Relaxed crystal structures

AlSbO3 (R3m), relaxed in HSE06:
{"group": "R3m", "cell": {"a": 5.388, "c": 6.796}, "sites": [["Al", "3a", 0, 0, 0], ["Sb", "3a", 0, 0, 0.4155], ["O", "9b", 0.1753, 0.8247, 0.8745]]}

BiScO3 (R3c), relaxed in HSE06:
{"group": "R3c", "cell": {"a": 5.763, "c": 14.537}, "sites": [["Bi", "6a", 0, 0, 0], ["Sc", "6a", 0, 0, 0.2107], ["O", "18b", 0.1089, 0.3594, 0.2724]]}
